Relaxed crystal structures

CePdBi (F-43m), relaxed in r2SCAN:
{"group": "F-43m", "cell": {"a": 6.864}, "sites": [["Ce", "4a", 0, 0, 0], ["Pd", "4c", 0.25, 0.25, 0.25], ["Bi", "4b", 0.5, 0.5, 0.5]]}

YPdSb (F-43m), relaxed in r2SCAN:
{"group": "F-43m", "cell": {"a": 6.574}, "sites": [["Y", "4a", 0, 0, 0], ["Pd", "4c", 0.25, 0.25, 0.25], ["Sb", "4b", 0.5, 0.5, 0.5]]}

YPtSb (F-43m), relaxed in r2SCAN:
{"group": "F-43m", "cell": {"a": 6.585}, "sites": [["Y", "4a", 0, 0, 0], ["Pt", "4c", 0.25, 0.25, 0.25], ["Sb", "4b", 0.5, 0.5, 0.5]]}

YPtAs (P63/mmc), relaxed in r2SCAN:
{"group": "P6_3/mmc", "cell": {"a": 4.268, "c": 15.355}, "sites": [["Y", "2a", 0, 0, 0], ["Y", "2b", 0, 0, 0.25], ["Pt", "4f", "1/3", "2/3", 0.1346], ["As", "4f", "1/3", "2/3", 0.6172]]}

LaPtAs (P63/mmc), relaxed in r2SCAN:
{"group": "P6_3/mmc", "cell": {"a": 4.375, "c": 16.309}, "sites": [["La", "2a", 0, 0, 0], ["La", "2b", 0, 0, 0.25], ["Pt", "4f", "1/3", "2/3", 0.1289], ["As", "4f", "1/3", "2/3", 0.6213]]}

LaPdAs (P63/mmc), relaxed in r2SCAN:
{"group": "P6_3/mmc", "cell": {"a": 4.404, "c": 16.037}, "sites": [["La", "2a", 0, 0, 0], ["La", "2b", 0, 0, 0.25], ["Pd", "4f", "1/3", "2/3", 0.1298], ["As", "4f", "1/3", "2/3", 0.6208]]}

LaPdAs (I41md), relaxed in r2SCAN:
{"group": "I4_1md", "cell": {"a": 4.224, "c": 15.309}, "sites": [["La", "4a", 0, 0, 0], ["Pd", "4a", 0, 0, 0.5822], ["As", "4a", 0, 0, 0.4177]]}

LaPdAs (P63/mmc), relaxed in r2SCAN:
{"group": "P6_3/mmc", "cell": {"a": 4.407, "c": 8.008}, "sites": [["La", "2a", 0, 0, 0], ["Pd", "2c", "1/3", "2/3", 0.25], ["As", "2d", "1/3", "2/3", 0.75]]}

LaNiAs (P63/mmc), relaxed in r2SCAN:
{"group": "P6_3/mmc", "cell": {"a": 4.154, "c": 8.247}, "sites": [["La", "2a", 0, 0, 0], ["Ni", "2c", "1/3", "2/3", 0.25], ["As", "2d", "1/3", "2/3", 0.75]]}
